Relaxed surfaces of Sr2Mg16In (Cm)

Miller indices refer to the conventional cell with roughly a = 11.9 Å, b = 10.4 Å, c = 7.9 Å, beta = 99.8°. A slab's termination, or an adsorbate's site, needn't be the most stable one. Unless it was free, the lattice is the bulk crystal's, which may come from another functional.

A (001) slab (2 In, 32 Mg and 4 Sr atoms), relaxed in r2SCAN with the first 13 atoms held:
38
Lattice="7.9045 0 0 -1.0216 7.8382 0 0 0 29.8567" pbc="T T F"
Mg 0.993 1.193 12.739
Mg 5.828 6.699 12.739
Mg 3.932 0.024 13.143
Mg 7.367 3.936 13.143
Sr 3.316 4.029 13.057
Mg 0.469 6.529 14.335
Mg 2.517 1.299 15.522
Mg 5.92 5.175 15.522
Sr 6.528 1.209 15.618
Mg 0.962 4.042 15.947
Mg 2.999 6.362 15.947
In 3.923 3.496 16.994
Mg -0.007 6.947 17.472
Mg 1.545 2.089 7.765
Mg 5.011 6.036 7.765
Sr 5.503 2.108 7.974
Mg -0.034 4.946 8.147
Mg 1.974 7.232 8.147
In 2.92 4.377 9.186
Mg -0.982 7.803 9.622
Mg 0.474 3.039 10.418
Mg 3.93 6.976 10.418
Mg 3.035 1.444 10.463
Mg 5.843 4.642 10.463
Mg 0.958 6.1 11.147
Mg 5.965 1.703 11.682
Mg 4.025 0.586 18.239
Mg 6.822 3.771 18.239
Mg 1.483 2.185 18.262
Mg 4.907 6.085 18.262
Mg 1.957 5.222 18.925
Mg 6.942 0.845 19.45
Mg 1.967 0.285 20.556
Mg 6.855 5.85 20.556
Sr 4.268 3.194 20.728
Mg 0.381 3.105 20.942
Mg 3.853 7.059 20.942
Mg 1.596 5.54 22.033

A (001) slab (2 In, 32 Mg and 4 Sr atoms), relaxed in r2SCAN with the first 13 atoms held:
38
Lattice="7.9045 0 0 -1.0216 7.8382 0 0 0 29.8524" pbc="T T F"
Mg 0.955 6.102 12.373
Mg 5.964 1.704 12.856
Mg 0.993 1.193 13.927
Mg 5.828 6.699 13.927
Sr 3.316 4.029 14.245
Mg 3.932 0.024 14.33
Mg 7.367 3.936 14.33
Mg 0.469 6.529 15.522
Mg 2.517 1.299 16.71
Mg 5.92 5.175 16.71
Sr 6.528 1.209 16.805
Mg 0.962 4.042 17.135
Mg 2.999 6.362 17.135
Mg -0.675 7.534 7.826
Mg 1.575 2.159 8.901
Mg 4.945 5.997 8.901
Sr 5.564 2.056 9.111
Mg -0.018 4.958 9.31
Mg 1.964 7.216 9.31
In 2.965 4.337 10.42
Mg -1.009 7.827 10.925
Mg 3.04 1.442 11.628
Mg 0.488 3.053 11.597
Mg 5.846 4.638 11.628
Mg 3.919 6.96 11.597
In 3.929 3.491 18.14
Mg -0.007 6.947 18.682
Mg 4.029 0.577 19.407
Mg 1.503 2.196 19.436
Mg 6.831 3.769 19.407
Mg 4.899 6.064 19.436
Mg 1.936 5.241 20.184
Mg 6.971 0.82 20.671
Mg 1.97 0.286 21.717
Mg 6.854 5.848 21.717
Sr 4.318 3.149 21.846
Mg 0.43 3.196 22.069
Mg 3.77 6.998 22.069

A (110) slab (2 In, 32 Mg and 4 Sr atoms), relaxed in r2SCAN with the first 13 atoms held:
38
Lattice="7.9332 0 0 0.9904 7.8422 0 0 0 29.8015" pbc="T T F"
Mg 7.94 4.878 12.738
Mg 5.89 7.191 12.716
Sr 2.347 2.044 13.049
In 6.363 2.149 13.143
Mg 2.949 6.051 13.133
Mg 8.429 7.397 14.312
Mg 4.977 0.906 15.49
Mg 1.565 4.812 15.515
Sr 5.584 4.873 15.569
Mg 7.94 2.061 15.9
Mg 3.045 7.582 15.903
Mg 2.949 2.589 17.02
Mg 7.944 6.985 17.45
Mg 0.517 4.002 7.783
Mg 5.096 7.821 7.778
Sr 4.573 3.971 7.957
Mg 6.944 1.123 8.119
Mg 1.999 6.685 8.153
Mg 1.943 1.675 9.213
Mg 6.961 6.079 9.663
Mg 4.898 1.402 10.433
Mg 7.42 3.014 10.434
Mg 3.969 6.916 10.419
Mg 2.051 4.604 10.451
Mg 8.889 7.803 11.173
Mg 4.979 4.335 11.665
Mg 5.885 2.305 18.191
Mg 8.418 3.937 18.209
Mg 4.948 7.837 18.242
Mg 3.022 5.523 18.252
Mg 0.97 0.887 18.893
Mg 5.945 5.219 19.442
Mg 5.923 0.249 20.497
Mg 0.936 5.777 20.609
Sr 3.308 2.904 20.741
In 7.351 2.985 20.851
Mg 3.866 6.921 20.939
Mg 0.588 0.614 21.983

A (20-1) slab (3 In, 48 Mg and 6 Sr atoms), relaxed in r2SCAN with the first 19 atoms held:
57
Lattice="10.4313 0 0 -5.2156 9.083 0 0 0 29.2873" pbc="T T F"
Mg 5.216 3.009 12.815
Mg -2.579 7.555 13.644
Mg 2.579 7.555 13.644
Mg 0 3.056 13.687
Mg 2.617 1.509 13.861
Mg 7.814 1.509 13.861
Mg 5.216 6.05 13.859
Mg -2.603 4.538 14.075
Mg 2.603 4.538 14.075
In 0 9.022 14.054
Mg 5.216 9.074 14.908
Sr 0 6.075 16.34
Mg 3.098 0.004 16.423
Mg 7.333 0.004 16.423
Mg 1.552 2.686 16.419
Mg 8.879 2.686 16.419
Mg -3.672 6.416 16.41
Mg 3.672 6.416 16.41
Sr 5.216 3.024 16.472
Mg 0 6.007 8.041
Mg 5.216 0.024 8.54
Mg 2.41 1.441 8.641
Mg 8.021 1.441 8.641
Mg 2.601 4.511 8.618
Mg 7.83 4.511 8.618
Mg 5.216 6.116 8.658
Mg -2.522 7.514 9.027
Mg 2.522 7.514 9.027
In 0 3.137 9.11
Mg 5.216 3 9.629
Sr 0 0.012 11.219
Mg 3.7 0.359 11.26
Mg 6.731 0.359 11.26
Mg 2.135 3.056 11.314
Mg 8.296 3.056 11.314
Mg 3.659 5.693 11.3
Mg 6.772 5.693 11.3
Sr 0 6.054 11.572
Mg 5.216 9.072 17.904
Mg 5.216 0.022 18.826
Mg 2.633 4.537 18.79
Mg 7.799 4.537 18.79
Mg 0 3.039 19.016
Mg -2.614 7.566 19.015
Mg 2.614 7.566 19.015
Mg 2.599 1.505 19.169
Mg 7.832 1.505 19.169
In 5.216 6.027 19.167
Mg 0 6.059 20.305
Sr 5.216 3.072 21.216
Sr 5.216 9.042 21.433
Mg -1.597 3.337 21.574
Mg 1.597 3.337 21.574
Mg -3.098 6.03 21.59
Mg 3.098 6.03 21.59
Mg -1.548 8.813 21.579
Mg 1.548 8.813 21.579

A (111) slab (2 In, 32 Mg and 4 Sr atoms), relaxed in r2SCAN with the first 16 atoms held:
38
Lattice="7.9045 0 0 -2.0156 11.7076 0 0 0 24.3535" pbc="T T F"
Mg 4.926 1.095 10.307
Mg 7.38 2.896 10.328
Mg 1.916 4.684 10.332
Mg 6.379 8.753 10.334
In 0.913 10.57 10.281
Mg 3.949 6.918 10.358
Mg 6.882 5.823 10.813
Mg 2.005 1.694 11.417
Mg 3.819 9.927 11.396
Mg 6.904 1.11 12.942
Mg 5.351 7.595 12.946
Sr 1.3 7.721 12.945
Mg -1.06 10.514 12.937
Mg 1.903 11.658 12.943
Sr 4.513 3.912 12.965
Mg 0.501 4.042 12.954
Mg 2.918 5.845 7.577
Mg 6.524 1.731 7.671
Mg -0.665 9.922 7.658
Sr 2.352 1.81 7.828
Mg -0.023 4.642 7.847
Mg 5.891 7.008 7.875
Sr 3.472 9.829 7.862
Mg 4.899 4.101 9.062
Mg 0.968 7.552 9.108
Mg 5.859 11.671 9.933
Mg 2.113 1.814 14.719
Mg 3.73 9.816 14.668
Mg 6.831 5.787 15.134
In 1.777 4.825 15.465
Mg 3.967 6.788 15.476
Mg 5.037 1.002 15.573
Mg -1.491 8.723 15.622
Mg 0.833 10.561 15.589
Mg 7.323 2.909 15.711
Mg 5.878 11.657 15.867
Mg 4.425 3.867 16.367
Mg 1.206 7.608 16.398

A (010) slab (2 In, 32 Mg and 4 Sr atoms), relaxed in r2SCAN with the first 16 atoms held:
38
Lattice="7.9332 0 0 1.9808 11.7128 0 0 0 24.2877" pbc="T T F"
Mg 1.565 1.799 11.372
Sr 5.584 1.88 11.372
Mg 7.944 4.709 11.372
Mg 4.955 5.857 11.372
Mg 1.958 7.019 11.372
Sr 4.328 9.805 11.372
In 8.344 9.945 11.372
Mg 3.045 4.126 12.924
Mg 6.88 7.57 12.916
Mg 0.006 0.001 13.49
Mg 2.949 1.14 13.975
Mg 0.496 2.929 13.99
Mg 5.968 4.722 14.008
Mg 3.939 6.996 13.985
Mg 1.486 8.785 13.97
Mg 6.958 10.578 13.951
Mg 5.636 1.881 7.965
Mg 4.293 9.807 7.985
Mg 0.988 5.847 8.466
Mg 8.362 2.922 8.714
Mg 6.056 4.783 8.749
Mg 1.545 8.788 8.715
Mg 2.853 0.998 8.802
Mg 3.855 6.913 8.778
Mg 7.065 10.695 8.807
Mg 1.979 11.704 9.245
Mg 3.152 3.996 9.616
Mg 6.78 7.697 9.633
Mg 0.997 5.851 14.389
Mg 5.938 1.738 15.246
Mg 4.006 10.004 15.196
Mg 0.953 1.223 16.446
Mg 8.904 10.545 16.418
Sr 3.328 4.02 16.502
Sr 6.583 7.613 16.501
In 7.528 4.128 16.596
Mg 2.442 7.696 16.619
Mg 3.957 0.008 16.728
